Relaxed structures: amorphous SiO2/HfO2 with an oxide layer of 75% Lu and 25% Ta

Each slab has the added oxide between SiO2 below and HfO2 above. Learned potentials melted, quenched and relaxed it. DFT then relaxed only its middle, for up to 12 steps.

A slab (Hf24Lu6O110Si24Ta2), relaxed in r2SCAN:
166
Lattice="10.5 0 0 0 10.5 0 0 0 29" pbc="T T F"
O 7.008 1.477 5.216
O 7.602 4.289 5.249
O 7.91 9.407 5.301
O 3.692 1.853 5.416
O 3.615 4.779 5.517
O 8.846 6.849 5.474
O 2.352 7.379 5.592
O 5.194 10.15 5.62
O 0.074 8.82 5.824
O 2.514 9.981 5.918
Si 6.789 10.482 5.86
Si 7.038 2.917 5.986
Si 9.007 8.393 6.027
Si 7.943 5.652 6.121
Si 3.836 0.393 6.17
Si 3.943 3.288 6.171
Si 2.973 6.073 6.339
Si 1.629 8.667 6.312
O 6.534 6.389 6.434
O 5.534 3.272 6.527
O 1.665 5.462 7.09
O 8.116 2.613 7.152
O 4.109 6.675 7.345
O 2.869 3.189 7.4
O 8.678 5.124 7.485
O 6.96 10.434 7.481
O 8.649 8.45 7.625
O 0.127 3.354 7.704
O 3.984 0.674 7.776
Si 5.672 6.67 7.765
Si 1.584 4.051 7.868
O 1.655 8.47 7.939
Si 9.042 3.619 8
Si 7.398 9.168 8.401
O 6.181 8.06 8.461
O 5.913 5.393 8.733
Si 3.754 0.359 9.357
Si 1.524 9.044 9.434
O 2.155 0.03 9.524
O 8.625 3.583 9.549
O 1.638 4.233 9.495
O 7.871 9.443 9.896
O 0.016 8.96 9.953
O 4.484 9.515 9.982
Si 5.336 5.446 10.244
O 4.26 1.575 10.268
O 3.988 4.647 10.323
O 2.423 8.036 10.419
O 5.004 6.984 10.699
Si 9.19 9.383 10.837
Si 8.056 4.234 10.897
Si 2.485 4.394 10.881
Si 4.019 8.259 10.898
O 6.507 4.73 11.066
O 8.838 5.599 11.26
O 9.328 0.261 11.57
O 2.699 3.017 11.737
Si 4.001 2.036 11.829
O 1.94 5.561 11.823
O 9.162 8.092 11.877
O 8.127 3.062 12
Lu 1.146 7.425 12.395
O 5.338 2.703 12.464
Si 8.734 6.638 12.521
O 3.925 8.414 12.514
O 1.257 9.601 12.663
O 3.646 0.772 12.763
Lu 10.329 0.553 13.328
O 10.085 6.286 13.361
O 7.385 6.562 13.397
Ta 6.954 3.013 13.511
O 6.685 9.357 13.66
O 0.579 2.607 13.755
Hf 2.87 9.826 13.816
Lu 5.562 7.719 14.081
O 7.147 1.379 14.264
O 8.448 3.926 14.434
O 1.907 7.856 14.396
O 5.907 4.206 14.661
Lu 10.454 4.602 14.678
O 9.049 10.198 14.739
Si 7.446 10.29 14.713
O 1.685 0.584 14.931
O 3 2.944 14.942
Si 1.574 2.197 14.978
O 3.908 5.993 15.23
O 4.044 8.932 15.346
Lu 7.488 5.597 15.543
Hf 4.346 3.965 15.867
O 9.46 5.962 16.006
Ta 2.67 7.189 15.964
O 6.154 7.188 16.078
O 6.691 10.146 16.138
O 0.735 2.897 16.206
O 1.467 5.737 16.244
O 5.238 2.59 17.018
Hf 5.22 9.467 17.21
O 1.299 8.067 17.428
O 7.046 4.874 17.494
O 3.813 0.352 17.619
O 3.805 7.741 17.611
O 3.882 4.747 17.68
Hf 10.451 6.267 17.672
O 9.21 0.827 17.816
O 9.248 7.945 17.845
O 1.203 0.691 17.851
O 9.771 4.299 18.02
Hf 0.081 2.428 18.051
Lu 5.495 6.317 18.086
Hf 10.487 9.595 18.144
Si 5.474 2.076 18.508
O 6.329 8.366 18.549
O 6.136 0.558 18.616
O 1.563 6.005 19.096
Hf 2.735 0.669 19.198
O 1.699 2.796 19.186
O 6.803 2.768 19.24
Hf 8.051 4.461 19.205
Hf 2.809 4.504 19.323
Hf 2.661 7.875 19.34
Hf 7.984 0.952 19.37
Hf 7.974 7.732 19.419
O 4.233 2.368 19.588
O 1.327 9.446 19.631
O 6.861 6.049 19.722
O 9.373 6.146 19.715
O 9.28 2.522 19.802
O 3.897 9.49 19.828
O 9.042 9.63 19.78
O 4.019 6.18 19.857
O 2.88 4.329 21.45
O 2.88 0.835 21.456
O 8.129 0.818 21.456
O 8.13 4.319 21.45
O 2.879 7.837 21.453
O 8.129 7.821 21.454
O 5.409 0.826 21.649
O 5.409 4.326 21.646
O 5.409 7.829 21.648
O 0.159 0.828 21.652
O 0.159 4.326 21.652
O 0.157 7.831 21.653
Hf 4.293 2.577 21.935
Hf 9.545 2.575 21.937
Hf 4.297 6.078 21.931
Hf 9.547 6.075 21.937
Hf 4.292 9.578 21.939
Hf 9.543 9.578 21.94
Hf 1.629 0.831 23.043
Hf 6.878 0.821 23.04
Hf 1.634 4.328 23.038
Hf 6.882 4.321 23.036
Hf 1.631 7.831 23.04
Hf 6.88 7.821 23.039
O 2.927 2.584 23.412
O 8.174 2.57 23.409
O 2.93 6.081 23.404
O 8.179 6.065 23.409
O 2.925 9.582 23.413
O 8.174 9.566 23.414
O 0.484 2.58 23.468
O 5.733 2.574 23.463
O 0.489 6.08 23.463
O 5.736 6.075 23.46
O 0.482 9.583 23.469
O 5.732 9.574 23.466

A slab (Hf24Lu6O110Si24Ta2), relaxed in r2SCAN:
166
Lattice="10.5 0 0 0 10.5 0 0 0 29" pbc="T T F"
O 0.666 5.363 5
O 9.705 2.914 5.082
O 4.953 0.424 5.441
O 2.442 7.147 5.37
O 10.183 0.298 5.509
O 7.594 1.298 5.52
O 0.193 8.203 5.606
O 2.316 9.972 5.607
Si 10.303 4.247 5.816
O 4.221 5.457 5.848
Si 0.956 6.766 5.823
Si 9.18 1.547 5.859
O 5.508 2.968 5.976
Si 6.073 1.426 6.123
O 6.653 5.391 6.114
O 4.506 8.368 6.069
Si 0.749 9.684 6.072
Si 3.874 9.891 6.143
O 9.153 5.271 6.274
Si 3.725 6.947 6.306
Si 5.353 4.503 6.493
O 0.578 3.699 7.137
Si 7.882 5.614 7.119
O 0.909 6.389 7.423
O 9.308 1.839 7.457
O 6.154 0.969 7.688
O 0.769 9.697 7.705
O 3.804 10.355 7.707
O 7.91 7.113 7.769
O 3.369 6.848 7.902
O 5.13 4.514 8.114
Si 10.492 2.656 8.232
O 7.689 4.542 8.34
O 1.204 1.643 8.61
Si 2.011 6.292 8.608
Si 4.909 0.551 8.657
O 2.588 4.702 8.948
Si 0.539 0.16 9.035
O 4.185 2.135 8.973
Si 4.007 3.785 9.091
O 10.028 3.644 9.414
Si 8.294 7.165 9.425
O 9.568 0.652 9.633
Si 8.521 4.181 9.677
O 9.616 8.041 9.763
O 1.565 7.094 9.896
O 5.302 10.279 9.96
O 7.04 7.796 10.195
O 1.116 9.697 10.226
O 8.601 5.726 10.263
O 7.883 2.859 10.379
Si 0.552 8.185 10.547
O 4.394 4.057 10.68
Si 8.69 1.443 10.796
O 4.944 6.659 11.22
O 7.524 0.424 11.251
Si 5.968 0.018 11.439
Si 6.24 7.582 11.603
Si 4.269 5.303 11.732
O 9.714 1.833 11.945
O 2.668 5.585 11.972
O 0.474 7.863 12.128
O 5.86 9.057 12.123
O 5.125 1.091 12.237
O 0.079 4.975 12.486
O 7.099 6.821 12.735
O 1.889 3.074 12.834
Si 1.589 4.69 12.852
Lu 4.051 2.6 13.022
O 4.873 4.611 13.081
Lu 9.285 6.689 13.104
Hf 10.44 2.242 13.727
Lu 2.275 7.505 13.756
O 4.235 7.379 14.038
O 10.338 0.41 14.328
O 8.877 3.34 14.358
O 2.07 5.321 14.351
O 9.219 8.357 14.477
Lu 5.73 6.082 14.588
O 10.277 5.704 14.924
O 4.181 2.205 15.042
O 7.897 5.789 14.956
O 1.282 8.808 15.032
Si 10.307 9.466 15.084
Si 8.995 4.669 15.248
O 0.93 2.998 15.363
Ta 1.125 4.703 16.056
O 5.817 4.291 16.202
Lu 8.158 7.842 16.425
O 6.219 6.983 16.528
O 9.594 9.675 16.551
Ta 4.522 3.029 16.654
O 2.959 4.173 16.681
O 9.619 4.316 16.708
O 1.184 6.008 17.539
O 4.803 1.488 17.827
Hf 6.229 5.593 18.019
O 8.279 6.484 18.058
O 0.845 1.091 18.256
O 4.31 6.429 18.299
O 7.77 9.017 18.306
O 7.901 1.084 18.358
O 0.894 9.019 18.434
O 4.55 9.263 18.424
O 0.951 3.843 18.517
O 4.608 3.978 18.509
Lu 2.622 10.323 18.547
O 7.776 4.059 18.561
Hf 9.715 10.431 18.565
Hf 9.629 4.965 18.702
Hf 2.769 5.114 18.723
Hf 6.236 10.409 18.764
O 6.288 6.645 19.795
Hf 4.443 7.793 19.841
O 2.815 1.411 19.928
Hf 0.95 2.375 19.899
Hf 7.871 2.53 19.929
Hf 8.011 7.729 19.899
Hf 4.537 2.584 20.02
O 2.553 6.621 20.024
O 9.841 6.574 19.974
Hf 0.95 7.835 19.985
O 9.679 1.353 20.115
O 6.109 1.265 20.191
O 9.616 9.146 20.319
O 9.647 3.834 20.382
O 2.774 3.904 20.389
O 2.721 9.112 20.375
O 6.248 9.104 20.388
O 6.189 3.757 20.516
O 0.954 7.949 22.047
O 0.945 2.699 22.065
O 4.448 2.696 22.06
O 7.946 2.7 22.059
O 4.448 7.948 22.057
O 7.947 7.95 22.05
O 0.953 5.224 22.249
O 4.45 5.224 22.25
O 7.951 5.227 22.248
O 0.951 10.479 22.243
O 4.452 10.475 22.256
O 7.949 10.477 22.251
Hf 2.701 4.108 22.543
Hf 6.201 4.11 22.539
Hf 9.699 4.112 22.544
Hf 2.7 9.361 22.535
Hf 6.201 9.362 22.541
Hf 9.7 9.365 22.529
Hf 0.95 1.444 23.645
Hf 4.451 1.447 23.645
Hf 7.95 1.448 23.643
Hf 0.953 6.701 23.633
Hf 4.452 6.695 23.64
Hf 7.952 6.7 23.636
O 2.7 2.741 24.019
O 6.198 2.741 24.014
O 9.694 2.744 24.021
O 2.695 7.993 24.01
O 6.204 7.99 24.013
O 9.702 7.995 24
O 2.697 0.298 24.064
O 6.203 0.299 24.071
O 9.702 0.3 24.061
O 6.201 5.548 24.064
O 2.703 5.55 24.065
O 9.702 5.555 24.063

A slab (Hf24Lu6O110Si24Ta2), relaxed in r2SCAN:
166
Lattice="10.5 0 0 0 10.5 0 0 0 30" pbc="T T F"
O 9.567 7.525 5.493
O 6.724 8.22 5.472
O 1.742 6.793 5.949
O 4.538 7.1 5.993
Si 8.147 7.855 6.261
Si 5.357 8.448 6.41
Si 0.199 6.823 6.471
O 7.968 3.675 6.642
O 10.166 5.298 6.721
Si 3.17 6.574 6.721
O 4.016 9.436 6.752
O 6.979 1.038 6.934
O 5.403 3.307 6.922
O 3.407 5.007 6.973
O 8.493 9.266 7.043
O 7.877 6.436 7.106
Si 6.842 2.643 7.27
Si 8.683 5.002 7.327
O 6.141 8.973 7.767
Si 7.304 10.127 7.755
Si 4.506 4.257 7.888
O 0.11 7.643 7.873
O 3.148 7.397 8.126
Si 3.329 9.028 8.201
O 1.824 9.548 8.45
O 5.345 5.358 8.802
O 6.963 2.756 8.88
O 3.683 3.305 8.9
O 8.854 4.557 8.901
Si 0.592 8.653 9.037
O 7.638 0.006 9.281
O 9.391 1.949 9.527
O 4.172 9.455 9.517
O 10.077 9.801 9.521
Si 8.421 3.231 9.657
Si 9.034 0.412 9.948
O 5.58 7.375 10.21
Si 3.108 3.602 10.431
Si 5.276 5.793 10.379
O 0.941 7.895 10.436
O 1.431 3.701 10.592
O 3.701 5.181 10.817
Si 4.705 8.617 10.796
O 9.021 3.669 11.197
O 8.792 0.417 11.54
O 3.688 2.563 11.465
O 5.521 9.814 11.462
O 6.191 5.27 11.588
Si 0.224 3.708 11.7
O 3.755 7.89 11.848
Si 0.76 8.595 11.902
O 1.257 10.087 12.105
O 9.654 8.545 12.346
O 6.539 1.423 12.598
O 0.473 5.081 12.592
O 0.132 2.472 12.734
Si 8.757 9.816 12.779
Lu 3.2 6.177 12.864
Si 6.012 10.394 12.852
O 1.462 7.57 12.989
Lu 8.36 2.448 13.184
O 7.263 9.386 13.184
Lu 4.675 2.44 13.323
Lu 6.868 5.68 13.646
O 3.065 4.087 13.747
Lu 0.883 0.68 13.847
O 9.265 0.316 13.941
O 8.825 4.656 13.945
O 4.873 0.104 13.978
O 6.415 3.619 14.02
Si 10.308 5.225 14.13
O 4.821 6.027 14.339
Si 1.155 7.765 14.629
O 10.382 6.737 14.743
O 1.092 9.305 14.936
O 7.298 7.2 15.046
Si 2.291 3.777 15.116
O 0.758 4.339 15.125
O 2.167 2.134 15.191
O 7.957 2.167 15.242
O 2.458 6.965 15.238
O 5.015 2.251 15.495
Si 6.501 2.942 15.624
O 10.417 1.153 16.049
Hf 4.126 6.372 16.118
O 7.077 9.777 16.093
Si 6.73 8.135 16.174
O 5.05 8.184 16.195
Lu 5.043 0.246 16.262
O 3.111 4.399 16.416
Hf 8.495 0.667 16.588
O 6.56 4.279 16.565
O 3.044 0.241 16.864
Ta 1.541 1.254 16.944
O 9.66 9.315 17.051
O 6.759 1.779 17.179
O 7.046 7.756 17.713
O 1.481 2.83 17.982
O 4.38 5.8 18.234
O 8.902 2.528 18.368
Hf 6.978 3.48 18.387
O 0.935 0.275 18.552
Hf 3.226 4.031 18.593
O 5.278 10.452 18.614
O 8.343 0.065 18.675
O 4.974 3.011 18.704
O 8.493 5.01 18.709
O 1.427 5.176 18.749
Ta 10.124 9.235 18.8
Hf 10.263 3.996 19.031
O 0.858 7.888 19.037
Hf 6.8 9.203 19.121
O 8.766 8.183 19.694
O 3.04 2.442 19.998
Hf 4.933 1.307 20.079
Hf 8.582 1.362 20.236
O 6.857 2.35 20.169
Hf 8.171 6.336 20.213
Hf 4.816 6.421 20.179
Hf 1.658 6.528 20.236
Hf 1.579 1.148 20.308
O 3.285 7.614 20.299
O 6.398 7.639 20.301
O 10.385 2.55 20.424
O 3.243 5.032 20.587
O 6.571 5.115 20.591
O 10.131 5.392 20.638
O 3.208 0.047 20.712
O 10.174 10.369 20.652
O 6.749 10.427 20.761
O 1.423 1.064 22.331
O 4.935 1.065 22.328
O 8.428 1.071 22.328
O 1.431 6.314 22.323
O 4.926 6.316 22.325
O 8.427 6.319 22.323
O 1.429 3.784 22.519
O 4.928 3.787 22.515
O 8.428 3.791 22.523
O 1.426 9.037 22.52
O 4.927 9.038 22.525
O 8.427 9.041 22.519
Hf 3.178 4.902 22.806
Hf 6.677 4.905 22.805
Hf 10.179 4.903 22.806
Hf 3.177 10.151 22.811
Hf 6.677 10.157 22.813
Hf 10.177 10.156 22.812
Hf 1.427 2.317 23.914
Hf 4.929 2.319 23.91
Hf 8.428 2.318 23.914
Hf 1.426 7.564 23.909
Hf 4.926 7.565 23.912
Hf 8.426 7.569 23.907
O 3.18 1.022 24.28
O 6.681 1.024 24.288
O 10.175 1.023 24.289
O 3.178 3.464 24.336
O 6.675 3.467 24.335
O 10.179 3.466 24.337
O 3.178 6.27 24.281
O 6.676 6.273 24.28
O 10.18 6.272 24.277
O 3.174 8.712 24.339
O 6.677 8.715 24.338
O 10.175 8.714 24.336

A slab (Hf24Lu6O110Si24Ta2), relaxed in r2SCAN:
166
Lattice="10.5 0 0 0 10.5 0 0 0 29" pbc="T T F"
O 8.241 4.316 5.284
O 5.349 4.508 5.416
O 0.232 5.026 5.403
O 10.277 2.437 5.805
O 2.716 5.594 5.817
O 0.695 7.567 5.874
Si 9.689 3.949 5.989
Si 6.854 4.629 6.099
O 0.072 10.287 6.052
O 8.18 1.117 6.246
Si 1.188 6.043 6.221
O 2.595 9.152 6.232
Si 3.985 4.705 6.342
O 5.634 1.477 6.465
Si 0.996 9.025 6.54
Si 9.772 1.103 6.604
O 3.477 3.138 6.581
O 6.851 6.189 6.608
O 5.046 8.304 7.045
Si 7.044 1.832 7.161
Si 4.295 1.884 7.278
O 6.988 3.467 7.25
Si 3.743 9.258 7.382
Si 5.669 6.847 7.548
O 3.729 0.395 7.595
O 9.613 4.097 7.617
O 4.532 5.652 7.592
O 0.929 5.877 7.832
O 0.747 9.041 8.151
O 9.845 1.242 8.255
O 7.288 1.22 8.657
O 4.702 2.615 8.662
Si 10.188 5.199 8.655
O 3.22 8.6 8.775
O 8.946 6.193 8.94
O 6.398 7.083 8.973
Si 1.655 8.486 9.363
Si 8.755 1.217 9.48
O 2.843 4.045 9.706
Si 7.749 6.798 9.859
O 1.791 6.969 9.921
Si 4.257 3.309 10.021
O 0.225 4.462 9.956
O 8.989 10.421 10.359
O 5.346 4.395 10.479
O 8.357 8.113 10.511
O 8.991 2.418 10.577
O 0.73 9.161 10.564
Si 1.579 4.083 10.686
Si 9.602 9.073 11.055
O 4.014 2.252 11.232
O 7.382 5.83 11.193
O 1.437 2.643 11.432
Si 1.417 6.837 11.494
O 10.337 6.965 11.604
Si 6.338 4.633 11.721
O 1.841 5.247 11.852
O 2.649 0.197 12.023
Si 2.717 1.826 12.121
Si 8.764 2.909 12.136
O 7.19 3.329 12.078
O 2.51 7.848 12.217
O 9.605 4.231 12.672
O 9.478 9.181 12.655
Si 2.701 9.319 12.877
O 5.525 4.966 13.077
Lu 8.904 6.436 13.133
O 8.946 1.857 13.365
O 2.671 2.433 13.595
O 7.174 7.582 13.614
O 4.13 9.312 13.71
Lu 1.092 4.31 13.841
O 1.451 9.418 13.935
O 0.506 6.629 14.058
Lu 9.099 10.392 14.323
Ta 5.908 8.664 14.425
O 7.03 10.117 14.475
Si 5.991 5.291 14.645
O 7.608 5.071 14.651
Si 0.92 8.034 14.741
O 5.118 6.666 14.894
O 2.79 4.709 14.962
Lu 8.776 3.253 15.437
O 2.37 7.843 15.505
Lu 3.628 2.771 15.565
O 0.029 4.25 15.623
O 10.176 8.601 15.598
O 9.797 1.291 15.916
O 5.338 4.366 15.866
O 4.782 1.074 16.049
O 2.099 1.248 16.031
Hf 3.326 6.205 16.034
Lu 3.275 9.942 15.963
O 5.376 8.749 16.214
Ta 0.639 1.006 17.284
O 1.779 5.894 17.34
O 1.514 9.68 17.32
O 8.857 3.538 17.508
O 3.799 3.08 17.743
O 8.191 8.46 17.748
O 6.556 6.421 17.829
O 9.616 6.401 17.806
O 4.175 6.477 17.841
Hf 10.253 8.328 17.759
O 1.001 2.815 17.858
Hf 0.129 4.681 17.865
Hf 5.116 1.219 18.031
O 3.978 9.858 17.969
O 9.814 10.298 18.109
O 6.4 2.749 18.237
Hf 5.49 4.68 18.241
Hf 5.604 8.268 18.281
O 6.442 10.33 18.47
O 1.597 0.974 19.218
Hf 8.062 6.584 19.248
O 1.466 7.981 19.178
Hf 8.102 3.126 19.343
Hf 2.677 6.329 19.308
Hf 8.184 9.855 19.337
Hf 2.551 2.865 19.358
Hf 2.548 9.679 19.355
O 1.529 4.66 19.513
O 6.883 4.793 19.643
O 9.424 4.676 19.744
O 4.086 1.339 19.789
O 8.848 1.299 19.811
O 4.108 4.701 19.762
O 4.045 8.133 19.79
O 6.813 8.144 19.839
O 9.449 8.195 19.84
O 2.904 2.957 21.454
O 8.153 2.95 21.455
O 2.903 6.452 21.454
O 8.152 6.454 21.454
O 2.902 9.95 21.453
O 8.152 9.953 21.455
O 5.432 6.453 21.649
O 0.183 2.951 21.65
O 5.432 2.952 21.652
O 0.181 6.447 21.651
O 0.179 9.95 21.651
O 5.433 9.953 21.651
Hf 4.32 1.201 21.935
Hf 9.568 1.202 21.937
Hf 4.318 4.702 21.937
Hf 9.568 4.699 21.937
Hf 4.318 8.203 21.936
Hf 9.567 8.199 21.936
Hf 1.656 2.951 23.04
Hf 6.905 2.951 23.041
Hf 1.655 6.448 23.04
Hf 6.904 6.452 23.039
Hf 1.654 9.949 23.038
Hf 6.906 9.951 23.041
O 2.952 1.203 23.406
O 8.203 1.204 23.412
O 2.952 4.704 23.413
O 8.2 4.702 23.409
O 2.953 8.201 23.411
O 8.203 8.202 23.413
O 0.511 1.201 23.463
O 5.76 1.201 23.466
O 0.509 4.699 23.467
O 5.758 4.703 23.464
O 0.511 8.199 23.461
O 5.761 8.204 23.463

A slab (Hf24Lu6O110Si24Ta2), relaxed in r2SCAN:
166
Lattice="10.5 0 0 0 10.5 0 0 0 29" pbc="T T F"
O 6.974 1.133 5.034
O 4.211 0.313 5.215
O 9.504 0.503 5.224
O 8.792 3.213 5.224
O 1.548 0.157 5.259
Si 8.408 1.641 5.623
O 10.424 8.464 5.752
Si 5.689 0.572 5.885
Si 2.854 0.858 5.931
O 9.564 5.928 5.872
Si 0.152 10.073 5.918
O 3.076 2.492 6.006
Si 8.686 4.574 6.169
O 7.142 5.053 6.151
O 6.045 9.573 6.379
Si 9.586 7.378 6.649
O 8.088 7.968 6.749
O 4.683 4.481 6.768
O 5.433 1.809 6.922
Si 4.251 2.934 7.067
Si 5.97 5.375 7.215
O 8.391 1.663 7.258
O 5.741 6.997 7.294
Si 6.633 8.383 7.292
O 2.651 0.529 7.541
O 0.504 2.255 7.596
O 0.215 10.229 7.553
O 9.149 4.119 7.663
Si 9.465 2.589 8.06
Si 1.196 0.878 8.175
O 10.138 7.206 8.183
O 3.826 2.789 8.607
O 6.43 4.784 8.651
O 6.766 9.087 8.734
O 9.319 2.196 9.571
Si 0.239 7.111 9.685
O 1.523 0.583 9.751
O 1.694 6.348 9.784
Si 3.781 2.788 10.195
Si 5.85 5.113 10.187
Si 6.797 9.714 10.196
O 6.384 0.802 10.253
O 4.848 6.433 10.305
O 0.226 8.627 10.34
O 3.416 9.066 10.464
O 5.376 3.349 10.59
O 9.987 5.985 10.617
O 8.327 9.614 10.576
O 2.697 3.838 10.71
O 3.742 1.294 10.762
Si 2.673 0.029 10.864
Si 9.569 2.151 11.149
Ta 1.121 4.976 11.122
Si 4.484 7.948 11.087
O 5.887 8.769 11.134
Si 9.765 9.574 11.249
Si 6.407 1.975 11.37
O 6.885 5.194 11.394
O 10.063 0.665 11.575
O 0.046 3.36 11.554
O 8.018 2.336 11.705
O 2.153 10.478 12.368
O 1.667 5.744 12.63
O 4.08 7.593 12.605
O 9.612 8.824 12.66
O 5.866 1.778 12.813
Si 6.551 5.129 13.018
O 4.984 4.801 13.259
O 7.093 6.534 13.63
O 7.441 4.037 13.746
O 7.815 10.47 13.914
O 9.834 6.066 14.011
Si 9.031 9.407 14.042
Hf 7.687 2.122 14.101
Si 3.657 7.895 14.152
O 2.02 8.225 14.252
Lu 1.974 10.345 14.499
Hf 1.209 6.313 14.649
Si 8.413 6.548 14.606
O 4.358 9.205 14.772
O 10.316 9.999 14.831
O 1.842 4.421 14.941
Hf 3.851 4.427 14.851
O 8.499 8.151 14.935
O 9.393 2.436 14.964
O 3.579 6.492 14.992
O 3.752 2.425 15.329
O 6.379 1.802 15.545
Lu 6.291 10.118 15.622
O 8.181 5.691 15.943
Lu 10.295 3.905 16.179
O 5.112 4.365 16.485
O 0.543 6.146 16.507
O 1.51 0.162 16.603
O 7.979 9.988 16.771
Ta 4.842 2.31 16.881
Hf 9.904 9.883 16.93
O 5.299 0.485 17.387
Hf 7.12 4.897 17.412
O 0.709 2.919 17.82
O 8.864 3.877 17.763
O 6.083 6.758 17.757
O 6.314 2.875 18.149
O 10.311 8.304 18.06
O 3.388 2.291 18.156
O 2.61 5.253 18.155
O 2.926 7.762 18.236
Hf 1.569 1.15 18.333
O 10.072 0.565 18.496
Hf 4.311 6.263 18.512
Hf 1.066 6.596 18.483
Hf 6.216 0.664 19.277
O 7.349 5.204 19.352
Hf 9.909 3.278 19.482
O 0.456 4.975 19.583
O 7.712 9.943 19.607
Lu 2.625 3.795 19.733
O 4.625 4.642 19.706
Lu 6.69 8.034 19.73
O 4.963 9.721 19.687
O 1.8 10.205 19.682
Hf 3.115 8.821 19.959
Lu 9.814 9.232 19.995
Hf 6.367 3.688 20.086
O 1.147 2.267 20.241
O 8.133 2.398 20.265
O 4.651 7.228 20.28
O 1.373 7.534 20.326
O 5.135 1.975 20.39
O 8.525 7.509 20.422
O 3.046 3.373 22.017
O 6.558 3.371 22.019
O 10.054 3.373 22.02
O 3.05 8.62 22.011
O 6.558 8.62 22.013
O 10.053 8.621 22.012
O 3.049 0.844 22.211
O 6.554 0.843 22.209
O 10.051 0.844 22.214
O 3.052 6.093 22.212
O 6.551 6.091 22.208
O 10.05 6.092 22.212
Hf 1.3 1.96 22.503
Hf 4.801 1.957 22.495
Hf 8.303 1.961 22.501
Hf 1.3 7.207 22.494
Hf 4.802 7.207 22.496
Hf 8.301 7.209 22.494
Hf 3.05 4.621 23.603
Hf 6.551 4.623 23.602
Hf 10.05 4.622 23.605
Hf 3.05 9.868 23.598
Hf 6.553 9.872 23.598
Hf 10.051 9.869 23.599
O 1.3 0.515 24.029
O 4.802 0.516 24.021
O 8.3 0.518 24.028
O 1.303 3.325 23.979
O 4.798 3.326 23.967
O 8.306 3.327 23.978
O 1.3 5.769 24.026
O 4.802 5.769 24.029
O 8.297 5.77 24.026
O 1.303 8.572 23.968
O 4.802 8.575 23.967
O 8.304 8.575 23.969
